Relaxed structures from a DFT study of Fe on Mo's site at the 1/2⟨111⟩ screw dislocation in Mo (Im-3m)

They can include metastable forms and reference structures, such as a clean host or a free molecule. Learned potentials proposed many of the starting structures, and made any amorphous part.

The defect in the dipole's cell (FeMo692, net moment 2.8 μB), relaxed in PBEsol with the first 510 atoms held:
693
Lattice="26.8772 -24.396 1.3538 26.8772 24.396 -1.3538 0 0 8.1315" pbc="T T T"
Mo 27.551 21.079 -1.038
Mo 14.741 12.197 -0.55
Mo 18.612 9.994 -0.378
Mo 18.611 14.401 -0.379
Mo 18.619 5.584 -0.28
Mo 22.465 7.778 -0.258
Mo 26.304 9.98 -0.275
Mo 22.466 12.197 -0.3
Mo 26.304 14.414 -0.275
Mo 22.464 16.616 -0.258
Mo 30.125 16.645 -0.294
Mo 30.104 3.303 -0.164
Mo 26.291 5.543 -0.197
Mo 26.291 18.851 -0.195
Mo 30.104 21.093 -0.162
Mo 18.591 1.157 -0.052
Mo 9.552 3.385 -0.087
Mo 22.445 3.35 -0.132
Mo 26.25 1.105 -0.048
Mo 26.25 23.29 -0.046
Mo 9.573 7.785 0.066
Mo 33.864 -3.379 0.217
Mo 18.54 -3.298 0.217
Mo 37.721 -1.165 0.218
Mo 14.756 -1.093 0.219
Mo 46.767 -3.369 0.291
Mo 13.46 5.582 0.335
Mo 13.452 9.99 0.295
Mo 42.921 -1.168 0.367
Mo 4.481 -1.073 0.375
Mo 50.574 -1.123 0.409
Mo 46.715 1.072 0.525
Mo 8.275 1.167 0.533
Mo 17.328 7.789 0.514
Mo 17.321 12.197 0.467
Mo 37.745 -9.991 0.606
Mo 37.737 -5.582 0.565
Mo 4.43 3.369 0.609
Mo 21.183 9.991 0.593
Mo 25.027 12.197 0.622
Mo 21.183 14.403 0.593
Mo 28.854 14.42 0.602
Mo 13.476 1.164 0.683
Mo 17.332 3.379 0.684
Mo 28.844 5.531 0.683
Mo 21.181 5.573 0.682
Mo 25.023 7.767 0.661
Mo 25.022 16.627 0.661
Mo 21.18 18.821 0.681
Mo 28.843 18.864 0.685
Mo 41.624 -7.786 0.834
Mo 10.882 -3.336 0.824
Mo 28.804 1.088 0.845
Mo 24.998 3.333 0.777
Mo 8.274 5.585 0.841
Mo 24.997 21.062 0.779
Mo 24.946 -1.106 0.948
Mo 21.143 1.14 0.86
Mo 28.752 -3.35 1.032
Mo 41.644 -3.385 0.987
Mo 32.605 -1.158 0.952
Mo 17.288 -1.068 1.019
Mo 24.905 -18.852 1.096
Mo 45.495 -5.585 1.072
Mo 24.905 -5.544 1.097
Mo 21.092 -3.304 1.065
Mo 12.16 3.405 1.129
Mo 12.16 7.783 1.13
Mo 32.578 -18.811 1.182
Mo 28.732 -16.617 1.158
Mo 24.893 -14.415 1.175
Mo 28.731 -12.198 1.2
Mo 24.893 -9.98 1.175
Mo 21.071 -7.75 1.196
Mo 28.732 -7.779 1.159
Mo 32.578 -5.584 1.18
Mo 49.321 -3.351 1.222
Mo 7.031 -1.067 1.238
Mo 32.585 -14.402 1.279
Mo 32.585 -9.994 1.279
Mo 36.428 -3.385 1.264
Mo 45.468 -1.158 1.301
Mo 16.033 9.992 1.327
Mo 16.033 14.403 1.326
Mo 36.455 -12.198 1.45
Mo 36.449 -7.785 1.418
Mo 13.438 -3.337 1.432
Mo 3.176 1.141 1.397
Mo 49.269 1.088 1.41
Mo 16.046 5.584 1.418
Mo 19.9 7.787 1.502
Mo 23.747 9.985 1.53
Mo 19.897 12.197 1.456
Mo 27.58 12.197 1.513
Mo 23.747 14.409 1.53
Mo 19.899 16.607 1.502
Mo 31.394 18.871 1.538
Mo 40.328 -9.991 1.648
Mo 10.846 1.166 1.581
Mo 6.988 3.379 1.576
Mo 19.891 3.368 1.649
Mo 23.737 5.558 1.61
Mo 27.576 7.757 1.552
Mo 27.576 16.637 1.553
Mo 23.736 18.836 1.611
Mo 40.336 -5.583 1.687
Mo 31.358 1.073 1.729
Mo 16.045 1.166 1.726
Mo 27.551 3.316 1.671
Mo 27.551 21.079 1.672
Mo 27.5 -23.273 1.845
Mo 27.5 -1.123 1.845
Mo 23.697 1.122 1.766
Mo 23.645 -21.079 1.938
Mo 44.204 -7.79 1.866
Mo 23.645 -3.317 1.94
Mo 35.151 -1.167 1.885
Mo 19.838 -1.074 1.882
Mo 10.861 5.582 1.923
Mo 27.46 -18.837 2
Mo 27.46 -5.559 2.001
Mo 31.305 -3.369 1.962
Mo 44.208 -3.379 2.035
Mo 5.78 -3.297 2.04
Mo 40.35 -1.167 2.029
Mo 9.564 -1.092 2.039
Mo 23.621 -16.638 2.058
Mo 31.297 -16.608 2.109
Mo 27.449 -14.409 2.081
Mo 23.616 -12.198 2.098
Mo 27.449 -9.986 2.081
Mo 23.62 -7.758 2.059
Mo 31.297 -7.788 2.109
Mo 19.802 -5.525 2.075
Mo 15.989 -3.308 2.129
Mo 31.3 -12.198 2.155
Mo 35.15 -5.585 2.193
Mo 1.927 -1.089 2.201
Mo 48.02 -1.142 2.214
Mo 14.747 7.785 2.193
Mo 14.741 12.197 2.161
Mo 35.164 -14.403 2.285
Mo 35.163 -9.993 2.284
Mo 51.823 1.105 2.303
Mo 5.729 1.157 2.31
Mo 14.768 3.384 2.347
Mo 18.612 9.994 2.332
Mo 18.611 14.401 2.332
Mo 47.969 3.303 2.419
Mo 18.619 5.584 2.431
Mo 26.304 9.98 2.436
Mo 22.466 12.197 2.411
Mo 26.304 14.414 2.436
Mo 30.125 16.645 2.417
Mo 39.037 -12.198 2.483
Mo 39.036 -7.784 2.481
Mo 39.037 -3.406 2.482
Mo 12.159 -1.109 2.486
Mo 30.104 3.303 2.546
Mo 26.291 5.543 2.514
Mo 22.465 7.778 2.452
Mo 22.464 16.616 2.452
Mo 26.291 18.851 2.515
Mo 30.104 21.093 2.549
Mo 9.552 3.385 2.624
Mo 22.445 3.35 2.579
Mo 26.25 1.105 2.663
Mo 18.591 1.157 2.659
Mo 26.25 23.29 2.665
Mo 26.199 -21.062 2.832
Mo 42.922 -5.586 2.769
Mo 8.331 -3.307 2.838
Mo 26.198 -3.333 2.834
Mo 22.392 -1.089 2.766
Mo 30.053 -1.141 2.751
Mo 9.573 7.785 2.777
Mo 22.353 -18.865 2.926
Mo 30.016 -18.822 2.929
Mo 26.174 -16.628 2.949
Mo 26.174 -7.768 2.95
Mo 30.016 -5.574 2.929
Mo 22.352 -5.531 2.928
Mo 33.864 -3.379 2.928
Mo 18.54 -3.298 2.928
Mo 37.721 -1.165 2.929
Mo 14.756 -1.093 2.93
Mo 30.013 -14.404 3.018
Mo 26.17 -12.198 2.989
Mo 22.342 -9.975 3.01
Mo 30.013 -9.992 3.018
Mo 46.767 -3.369 3.001
Mo 13.46 5.582 3.046
Mo 13.452 9.99 3.005
Mo 33.869 -16.606 3.099
Mo 33.875 -12.198 3.144
Mo 33.869 -7.79 3.097
Mo 42.921 -1.168 3.078
Mo 4.481 -1.073 3.086
Mo 50.574 -1.123 3.12
Mo 46.715 1.072 3.236
Mo 8.275 1.167 3.243
Mo 17.328 7.789 3.224
Mo 17.321 12.197 3.178
Mo 37.745 -14.406 3.317
Mo 37.745 -9.991 3.316
Mo 37.737 -5.582 3.276
Mo 4.43 3.369 3.32
Mo 21.183 9.991 3.303
Mo 25.027 12.197 3.332
Mo 21.183 14.403 3.303
Mo 28.854 14.42 3.313
Mo 13.476 1.164 3.394
Mo 17.332 3.379 3.394
Mo 28.844 5.531 3.393
Mo 21.181 5.573 3.393
Mo 25.023 7.767 3.371
Mo 25.022 16.627 3.372
Mo 21.18 18.821 3.392
Mo 28.844 18.864 3.396
Mo 41.624 -7.786 3.545
Mo 10.882 -3.336 3.535
Mo 24.998 3.333 3.488
Mo 24.997 21.062 3.489
Mo 21.143 1.14 3.571
Mo 28.804 1.088 3.556
Mo 8.274 5.585 3.552
Mo 28.753 -21.045 3.743
Mo 28.752 -3.35 3.743
Mo 41.644 -3.385 3.697
Mo 32.605 -1.158 3.663
Mo 17.288 -1.068 3.73
Mo 24.946 -1.106 3.658
Mo 24.905 -18.852 3.806
Mo 45.495 -5.585 3.782
Mo 24.905 -5.544 3.808
Mo 21.092 -3.304 3.775
Mo 12.16 3.405 3.839
Mo 12.16 7.783 3.84
Mo 32.578 -18.811 3.893
Mo 28.732 -16.617 3.869
Mo 24.893 -14.415 3.885
Mo 28.731 -12.198 3.911
Mo 24.893 -9.98 3.886
Mo 21.071 -7.75 3.906
Mo 28.732 -7.779 3.869
Mo 32.578 -5.584 3.891
Mo 49.321 -3.351 3.932
Mo 7.031 -1.067 3.949
Mo 32.585 -14.402 3.989
Mo 32.585 -9.994 3.989
Mo 36.429 -3.385 3.975
Mo 45.468 -1.158 4.011
Mo 16.033 9.992 4.037
Mo 16.033 14.403 4.036
Mo 36.449 -7.785 4.129
Mo 13.438 -3.337 4.143
Mo 3.176 1.141 4.108
Mo 49.269 1.088 4.12
Mo 16.046 5.584 4.129
Mo 36.455 -12.198 4.161
Mo 19.9 7.787 4.213
Mo 23.747 9.985 4.24
Mo 19.897 12.197 4.166
Mo 27.58 12.197 4.223
Mo 23.747 14.409 4.24
Mo 19.899 16.607 4.212
Mo 31.394 18.871 4.248
Mo 10.846 1.166 4.292
Mo 6.988 3.379 4.286
Mo 23.737 5.558 4.321
Mo 27.576 7.757 4.262
Mo 27.576 16.637 4.264
Mo 23.736 18.836 4.321
Mo 40.328 -9.991 4.359
Mo 40.336 -5.583 4.398
Mo 31.358 1.073 4.439
Mo 16.045 1.166 4.437
Mo 27.551 3.316 4.381
Mo 19.891 3.368 4.359
Mo 27.551 21.079 4.383
Mo 23.697 1.122 4.476
Mo 27.5 -23.273 4.556
Mo 23.645 -21.079 4.649
Mo 44.204 -7.79 4.576
Mo 35.151 -1.167 4.596
Mo 19.838 -1.074 4.593
Mo 27.5 -1.123 4.556
Mo 10.861 5.582 4.634
Mo 27.46 -18.837 4.71
Mo 27.46 -5.559 4.711
Mo 31.305 -3.369 4.673
Mo 44.209 -3.379 4.746
Mo 23.645 -3.317 4.651
Mo 40.351 -1.167 4.739
Mo 9.564 -1.092 4.749
Mo 23.621 -16.638 4.768
Mo 31.297 -16.608 4.82
Mo 27.449 -14.409 4.792
Mo 23.616 -12.198 4.809
Mo 27.449 -9.986 4.792
Mo 23.62 -7.758 4.77
Mo 31.297 -7.788 4.819
Mo 19.802 -5.525 4.785
Mo 5.78 -3.298 4.751
Mo 15.989 -3.308 4.839
Mo 31.3 -12.198 4.865
Mo 35.15 -5.585 4.903
Mo 1.927 -1.089 4.911
Mo 48.02 -1.142 4.924
Mo 14.747 7.785 4.903
Mo 14.741 12.197 4.871
Mo 35.164 -14.403 4.996
Mo 35.163 -9.993 4.995
Mo 51.823 1.105 5.013
Mo 5.729 1.157 5.021
Mo 18.612 9.994 5.043
Mo 18.611 14.401 5.042
Mo 47.969 3.303 5.129
Mo 14.768 3.384 5.058
Mo 18.619 5.584 5.141
Mo 26.304 9.98 5.146
Mo 22.466 12.197 5.121
Mo 26.304 14.414 5.146
Mo 30.125 16.645 5.127
Mo 39.037 -12.198 5.193
Mo 39.036 -7.784 5.192
Mo 39.037 -3.406 5.193
Mo 12.159 -1.109 5.196
Mo 26.291 5.543 5.224
Mo 22.465 7.778 5.163
Mo 22.464 16.616 5.163
Mo 26.291 18.851 5.226
Mo 30.104 3.303 5.257
Mo 9.552 3.385 5.334
Mo 22.445 3.35 5.289
Mo 30.104 21.093 5.259
Mo 26.25 1.105 5.373
Mo 18.591 1.157 5.369
Mo 26.25 23.29 5.375
Mo 26.199 -21.062 5.543
Mo 42.922 -5.586 5.48
Mo 8.331 -3.307 5.549
Mo 26.198 -3.333 5.544
Mo 22.392 -1.089 5.476
Mo 30.053 -1.141 5.462
Mo 9.573 7.785 5.487
Mo 22.353 -18.865 5.636
Mo 30.016 -18.822 5.64
Mo 30.016 -5.574 5.639
Mo 22.352 -5.531 5.639
Mo 33.864 -3.379 5.638
Mo 18.54 -3.298 5.638
Mo 37.721 -1.164 5.639
Mo 14.756 -1.093 5.64
Mo 26.174 -16.628 5.66
Mo 30.013 -14.404 5.729
Mo 26.17 -12.198 5.7
Mo 22.342 -9.975 5.72
Mo 30.013 -9.992 5.729
Mo 26.174 -7.768 5.661
Mo 46.767 -3.369 5.712
Mo 13.452 9.99 5.716
Mo 33.869 -16.606 5.809
Mo 33.869 -7.79 5.808
Mo 42.921 -1.168 5.788
Mo 4.481 -1.073 5.796
Mo 50.574 -1.123 5.83
Mo 13.46 5.582 5.756
Mo 33.875 -12.198 5.854
Mo 46.715 1.072 5.946
Mo 17.328 7.789 5.935
Mo 17.321 12.197 5.888
Mo 37.745 -14.406 6.027
Mo 37.745 -9.991 6.027
Mo 37.737 -5.582 5.986
Mo 8.275 1.167 5.954
Mo 4.43 3.369 6.03
Mo 21.183 9.991 6.014
Mo 25.027 12.197 6.043
Mo 21.183 14.403 6.014
Mo 28.854 14.42 6.024
Mo 13.476 1.164 6.105
Mo 17.332 3.379 6.105
Mo 28.844 5.531 6.104
Mo 21.181 5.573 6.103
Mo 25.023 7.767 6.082
Mo 25.022 16.627 6.083
Mo 21.18 18.821 6.103
Mo 28.844 18.864 6.107
Mo 10.882 -3.336 6.245
Mo 24.998 3.333 6.198
Mo 24.997 21.062 6.2
Mo 41.624 -7.786 6.255
Mo 21.143 1.14 6.281
Mo 28.804 1.088 6.266
Mo 8.274 5.585 6.262
Mo 41.644 -3.385 6.408
Mo 32.605 -1.158 6.374
Mo 17.288 -1.068 6.44
Mo 24.946 -1.106 6.369
Mo 28.753 -21.045 6.454
Mo 24.905 -18.852 6.517
Mo 45.495 -5.585 6.493
Mo 24.905 -5.544 6.518
Mo 28.752 -3.35 6.453
Mo 21.092 -3.304 6.486
Mo 32.578 -18.811 6.603
Mo 28.732 -16.617 6.579
Mo 24.893 -14.415 6.596
Mo 28.731 -12.198 6.621
Mo 24.893 -9.98 6.596
Mo 21.071 -7.75 6.617
Mo 28.732 -7.779 6.58
Mo 32.578 -5.584 6.601
Mo 49.321 -3.351 6.643
Mo 12.16 3.405 6.55
Mo 12.16 7.783 6.551
Mo 32.585 -14.402 6.7
Mo 32.585 -9.994 6.7
Mo 36.428 -3.385 6.685
Mo 45.468 -1.158 6.722
Mo 7.031 -1.067 6.659
Mo 16.033 9.992 6.748
Mo 16.033 14.403 6.747
Mo 36.449 -7.785 6.839
Mo 3.176 1.141 6.819
Mo 49.269 1.088 6.83
Mo 16.046 5.584 6.839
Mo 36.455 -12.198 6.871
Mo 13.438 -3.337 6.854
Mo 19.9 7.787 6.924
Mo 19.897 12.197 6.877
Mo 27.58 12.197 6.934
Mo 19.899 16.607 6.923
Mo 10.846 1.166 7.003
Mo 6.988 3.379 6.997
Mo 23.737 5.558 7.032
Mo 27.576 7.757 6.973
Mo 23.747 9.985 6.951
Mo 23.747 14.409 6.951
Mo 27.576 16.637 6.974
Mo 23.736 18.836 7.032
Mo 31.394 18.871 6.959
Mo 40.328 -9.991 7.069
Mo 40.336 -5.583 7.108
Mo 31.358 1.073 7.149
Mo 16.045 1.166 7.148
Mo 27.551 3.316 7.092
Mo 19.891 3.368 7.07
Mo 23.697 1.122 7.187
Mo 27.5 -23.273 7.266
Mo 44.204 -7.79 7.287
Mo 35.152 -1.167 7.306
Mo 19.838 -1.074 7.304
Mo 27.5 -1.123 7.266
Mo 10.861 5.582 7.345
Mo 23.645 -21.079 7.359
Mo 27.46 -18.837 7.421
Mo 27.46 -5.559 7.421
Mo 31.305 -3.369 7.383
Mo 23.645 -3.317 7.361
Mo 40.351 -1.167 7.449
Mo 23.621 -16.638 7.479
Mo 31.297 -16.608 7.53
Mo 27.449 -14.409 7.502
Mo 23.616 -12.198 7.519
Mo 27.449 -9.986 7.502
Mo 23.62 -7.758 7.48
Mo 31.297 -7.788 7.529
Mo 19.802 -5.525 7.496
Mo 44.209 -3.379 7.457
Mo 5.78 -3.297 7.462
Mo 15.989 -3.308 7.55
Mo 9.564 -1.092 7.46
Mo 31.3 -12.198 7.575
Mo 35.15 -5.585 7.614
Mo 1.927 -1.089 7.622
Mo 48.02 -1.142 7.634
Mo 14.747 7.785 7.614
Mo 35.164 -14.403 7.705
Mo 35.163 -9.993 7.705
Mo 51.823 1.105 7.724
Mo 5.729 1.157 7.732
Mo 47.969 3.303 7.84
Mo 14.768 3.384 7.769
Mo 39.037 -12.198 7.903
Mo 39.036 -7.784 7.902
Mo 39.037 -3.406 7.904
Mo 12.159 -1.109 7.907
Mo 42.922 -5.586 8.191
Mo 22.392 -1.089 8.187
Mo 30.053 -1.141 8.172
Mo 26.199 -21.062 8.253
Mo 22.353 -18.865 8.346
Mo 30.016 -5.574 8.349
Mo 22.352 -5.531 8.349
Mo 8.33 -3.307 8.26
Mo 26.198 -3.333 8.254
Mo 30.016 -18.822 8.35
Mo 26.174 -16.628 8.37
Mo 30.013 -14.404 8.439
Mo 26.17 -12.198 8.41
Mo 22.342 -9.975 8.43
Mo 30.013 -9.992 8.439
Mo 26.174 -7.768 8.371
Mo 33.869 -16.606 8.519
Mo 33.869 -7.79 8.518
Mo 33.875 -12.198 8.564
Mo 37.745 -14.406 8.737
Mo 28.753 -21.045 9.164
Mo 37.761 12.184 -0.618
Mo 33.947 9.977 -0.442
Mo 33.947 14.416 -0.443
Mo 30.127 7.75 -0.295
Mo 30.129 12.197 -0.337
Mo 44.127 5.53 -0.098
Mo 40.314 3.343 0.075
Mo 40.291 7.807 0.127
Mo 40.292 12.162 0.141
Mo 36.503 9.982 0.344
Mo 36.49 5.546 0.412
Mo 36.489 14.412 0.352
Mo 14.706 -5.547 0.491
Mo 32.674 7.751 0.539
Mo 32.674 12.196 0.497
Mo 32.673 16.645 0.54
Mo 28.855 9.975 0.602
Mo 10.888 -7.776 0.749
Mo 36.442 1.093 0.682
Mo 32.658 3.298 0.684
Mo 46.678 5.525 0.718
Mo 42.864 3.311 0.771
Mo 42.851 7.762 0.916
Mo 7.067 -5.528 0.997
Mo 39.037 1.111 1.125
Mo 39.035 5.566 1.126
Mo 39.031 9.986 1.118
Mo 21.071 -16.646 1.193
Mo 21.068 -12.198 1.237
Mo 17.252 -14.42 1.341
Mo 17.249 -9.98 1.343
Mo 17.252 -5.529 1.259
Mo 35.219 7.761 1.339
Mo 35.218 12.195 1.306
Mo 35.219 16.634 1.337
Mo 31.402 9.973 1.449
Mo 31.402 14.421 1.45
Mo 13.432 -7.777 1.505
Mo 35.21 3.311 1.484
Mo 31.396 5.525 1.537
Mo 41.631 1.093 1.572
Mo 45.416 3.298 1.57
Mo 9.614 -5.546 1.764
Mo 41.576 5.558 1.84
Mo 41.579 9.981 1.899
Mo 37.765 7.778 2.107
Mo 37.765 12.19 2.094
Mo 19.794 -14.423 2.161
Mo 19.794 -9.975 2.162
Mo 37.76 3.342 2.179
Mo 15.975 -12.202 2.303
Mo 15.977 -7.763 2.275
Mo 33.953 9.977 2.267
Mo 33.948 14.417 2.268
Mo 44.164 1.068 2.372
Mo 33.947 5.53 2.353
Mo 30.127 7.75 2.415
Mo 30.129 12.198 2.374
Mo 12.158 -9.996 2.48
Mo 12.16 -5.558 2.483
Mo 33.91 1.068 2.592
Mo 44.127 5.53 2.612
Mo 40.314 3.342 2.785
Mo 40.308 7.777 2.858
Mo 40.309 12.19 2.872
Mo 22.341 -14.42 3.008
Mo 18.522 -16.645 3.07
Mo 18.522 -12.199 3.113
Mo 18.524 -7.752 3.072
Mo 36.498 5.558 3.126
Mo 36.495 9.982 3.067
Mo 36.496 14.401 3.066
Mo 14.706 -5.546 3.202
Mo 32.675 7.751 3.25
Mo 32.675 12.196 3.208
Mo 14.7 -9.996 3.255
Mo 28.856 9.975 3.312
Mo 32.673 16.645 3.25
Mo 36.443 1.094 3.392
Mo 32.658 3.299 3.395
Mo 46.678 5.525 3.428
Mo 10.887 -7.775 3.46
Mo 42.863 3.311 3.48
Mo 42.854 7.761 3.627
Mo 7.067 -5.529 3.707
Mo 39.039 1.111 3.834
Mo 39.038 5.566 3.84
Mo 39.043 9.986 3.848
Mo 21.07 -16.646 3.904
Mo 21.068 -12.198 3.947
Mo 17.252 -5.53 3.969
Mo 35.221 12.194 4.018
Mo 35.219 16.634 4.047
Mo 17.244 -14.42 4.053
Mo 17.249 -9.979 4.054
Mo 35.223 7.763 4.05
Mo 13.432 -7.776 4.215
Mo 35.21 3.311 4.193
Mo 31.396 5.525 4.247
Mo 31.403 9.973 4.159
Mo 31.402 14.421 4.16
Mo 41.632 1.093 4.282
Mo 45.416 3.298 4.28
Mo 9.615 -5.546 4.474
Mo 41.584 5.546 4.554
Mo 41.57 9.981 4.622
Mo 37.783 7.807 4.838
Mo 37.782 12.162 4.825
Mo 19.795 -14.423 4.871
Mo 19.794 -9.974 4.872
Mo 37.761 3.343 4.889
Mo 15.978 -12.201 5.014
Mo 15.977 -7.762 4.984
Mo 33.945 9.977 4.979
Mo 33.948 14.417 4.978
Mo 44.164 1.067 5.083
Mo 33.947 5.53 5.063
Mo 30.126 7.75 5.126
Mo 30.128 12.197 5.084
Mo 12.161 -9.996 5.194
Mo 12.161 -5.558 5.193
Mo 33.91 1.068 5.302
Mo 44.128 5.53 5.323
Mo 40.314 3.342 5.496
Mo 40.312 7.784 5.571
Mo 40.312 12.184 5.585
Mo 22.342 -14.42 5.719
Mo 18.523 -16.645 5.78
Mo 18.522 -12.199 5.824
Mo 18.523 -7.751 5.783
Mo 36.494 5.553 5.831
Mo 36.498 9.982 5.78
Mo 36.493 14.406 5.771
Mo 14.706 -5.546 5.912
Mo 32.676 12.196 5.917
Mo 14.707 -9.984 5.969
Mo 32.676 7.751 5.959
Mo 28.855 9.975 6.023
Mo 32.673 16.645 5.961
Mo 36.442 1.094 6.103
Mo 32.658 3.298 6.105
Mo 46.678 5.526 6.139
Mo 10.888 -7.776 6.171
Mo 42.864 3.31 6.192
Mo 42.852 7.762 6.339
Mo 7.067 -5.529 6.418
Mo 39.038 1.112 6.545
Mo 39.036 5.567 6.549
Fe 39.037 9.985 6.549
Mo 21.07 -16.645 6.614
Mo 21.067 -12.198 6.658
Mo 17.253 -5.529 6.68
Mo 35.221 12.194 6.727
Mo 17.25 -14.42 6.761
Mo 17.249 -9.98 6.764
Mo 35.222 7.762 6.759
Mo 35.219 16.635 6.758
Mo 13.432 -7.777 6.926
Mo 35.209 3.31 6.904
Mo 31.402 9.973 6.869
Mo 31.402 14.421 6.871
Mo 41.632 1.093 6.993
Mo 45.416 3.298 6.991
Mo 31.396 5.525 6.958
Mo 9.614 -5.546 7.185
Mo 41.58 5.552 7.266
Mo 41.576 9.982 7.318
Mo 37.762 7.785 7.526
Mo 19.795 -14.423 7.582
Mo 19.795 -9.975 7.583
Mo 37.76 3.343 7.599
Mo 15.976 -12.202 7.726
Mo 15.978 -7.762 7.696
Mo 44.164 1.068 7.793
Mo 33.946 5.53 7.774
Mo 12.159 -9.998 7.903
Mo 12.16 -5.559 7.904
Mo 33.909 1.068 8.013
Mo 22.342 -14.42 8.429
Mo 18.521 -16.645 8.492
Mo 18.521 -12.2 8.535
Mo 18.523 -7.752 8.494
Mo 14.704 -9.99 8.681
